Relaxed structures: ErSb on CdTe(001)

The contact is strained to fit the semiconductor's face, in one or more orientations, and the learned potential PET-MAD chose the terminations. DFT then relaxed each cell, with the semiconductor's middle held.

A periodic cell with two interfaces (Cd28Er23Sb17Te34), relaxed in r2SCAN:
102
Lattice="4.6391 4.6391 0 -9.2781 9.2781 0 0.751 -0.454 40.2587" pbc="T T T"
Cd -2.32 2.32 0
Cd 2.32 2.32 0
Cd -6.959 6.959 0
Cd -2.32 6.959 0
Te -2.32 4.639 1.64
Te 2.32 4.639 1.64
Te -6.959 9.278 1.64
Te -2.32 9.278 1.64
Cd 0 4.639 3.28
Cd 4.639 4.639 3.28
Cd -4.639 9.278 3.28
Cd 0 9.278 3.28
Te 0 2.32 4.92
Te -4.639 6.959 4.92
Te 0 6.959 4.92
Te -4.639 11.598 4.92
Cd -2.305 6.963 6.545
Cd 2.383 2.229 6.611
Cd -2.347 2.478 6.594
Cd -6.941 7.013 6.567
Te -2.841 9.285 7.925
Te 2.348 4.685 8.014
Te -6.862 9.256 8.436
Te -2.496 4.656 8.577
Cd -0.536 9.302 9.387
Cd -0.097 0.745 9.68
Cd 1.133 3.205 10.166
Cd -5.42 9.403 10.976
Er -1.688 3.715 11.449
Te 0.706 6.195 11.525
Te -5.434 12.458 11.51
Te -2.303 9.261 11.658
Te -0.072 2.373 13.648
Te -3.083 5.386 13.57
Sb -6.147 8.605 13.617
Er 2.305 4.666 13.697
Er -0.812 7.741 13.718
Er -3.773 10.96 13.681
Sb 0.771 6.214 15.824
Er -4.623 7.047 15.77
Sb -2.292 9.341 15.819
Er -7.69 10.111 15.796
Sb -5.402 12.457 15.806
Er -1.56 3.913 15.873
Sb -3.097 5.487 17.947
Sb -6.163 8.566 17.924
Sb 0.015 2.374 17.955
Er 2.334 4.695 17.985
Er -0.762 7.797 17.972
Er -3.842 10.898 17.954
Er -1.544 3.926 20.104
Sb 0.778 6.247 20.11
Er -4.642 7.02 20.095
Sb -2.316 9.34 20.099
Er -7.712 10.106 20.091
Sb -5.391 12.422 20.098
Sb 0.02 2.379 22.244
Er 2.342 4.69 22.223
Er -0.774 7.8 22.226
Er -3.857 10.876 22.224
Sb -3.099 5.482 22.259
Sb -6.181 8.559 22.269
Er 1.554 0.831 24.346
Er -1.537 3.924 24.348
Sb 0.797 6.26 24.35
Er -4.639 7.016 24.364
Sb -2.34 9.349 24.402
Sb -5.376 12.4 24.373
Er 2.373 4.698 26.429
Te -3.089 5.481 26.537
Er -0.84 7.728 26.482
Sb 0.032 2.392 26.578
Er -3.864 10.881 26.586
Te -6.203 8.627 26.67
Cd -1.776 3.537 28.421
Te 0.733 6.149 28.473
Te -2.06 9.505 28.563
Er 1.377 0.86 28.706
Te 3.835 3.194 28.66
Cd -0.095 4.394 30.655
Cd -3.054 4.11 30.83
Cd -3.416 8.939 30.878
Te 0.815 1.841 31.672
Te -3.897 11.407 32.016
Te -3.995 6.495 32.065
Te 0.687 6.536 32.361
Cd -1.407 1.807 33.642
Cd -6.185 11.136 33.607
Cd -1.757 11.139 33.747
Cd -1.755 6.524 33.795
Te -1.568 4.185 35.338
Te 3.071 4.185 35.338
Te -6.208 8.824 35.338
Te -1.568 8.824 35.338
Cd -3.888 4.185 36.978
Cd 0.751 4.185 36.978
Cd -8.527 8.824 36.978
Cd -3.888 8.824 36.978
Te 0.751 1.866 38.619
Te -3.888 6.505 38.619
Te 0.751 6.505 38.619
Te -3.888 11.144 38.619

A periodic cell with two interfaces (Cd14Er9Sb7Te17), relaxed in r2SCAN:
47
Lattice="4.6391 4.6391 0 -4.6391 4.6391 0 2.2063 0.1568 37.3735" pbc="T T T"
Cd -2.32 2.32 0
Cd 2.32 2.32 0
Te -2.32 4.639 1.64
Te 2.32 4.639 1.64
Cd 0 4.639 3.28
Cd 4.639 4.639 3.28
Te 0 2.319 4.92
Te 0 6.959 4.92
Cd 2.319 2.32 6.6
Cd 2.319 6.96 6.6
Te -2.329 4.64 8.211
Te 2.319 4.639 8.209
Cd -0.002 4.64 9.896
Cd 4.635 4.639 9.903
Te -0.037 2.322 11.543
Te -0.036 6.958 11.545
Er 2.245 2.318 13.835
Er 2.246 6.962 13.838
Sb 4.526 4.641 14.161
Te -0.109 4.639 14.284
Sb 2.214 2.319 17.056
Er 4.542 4.639 17.115
Sb 2.216 6.962 17.071
Er -0.11 4.645 17.196
Er 2.214 2.317 20.078
Er 2.209 6.951 20.089
Sb -0.1 4.634 20.211
Sb 4.521 4.637 20.167
Er 4.519 4.599 23.148
Sb 2.207 2.264 23.18
Er -0.098 4.612 23.177
Sb 2.214 6.91 23.254
Cd 2.205 7.562 26.024
Er 2.209 2.233 26.147
Te -0.048 4.673 26.249
Te 4.464 4.677 26.229
Cd 2.22 4.88 28.262
Te 2.211 2.272 29.199
Te 2.21 7.43 29.158
Cd -0.158 2.472 30.84
Cd -0.058 7.11 30.841
Te -0.113 4.796 32.453
Te 4.526 4.796 32.453
Cd -2.433 4.796 34.093
Cd 2.206 4.796 34.093
Te 2.206 2.476 35.733
Te 2.206 7.115 35.733
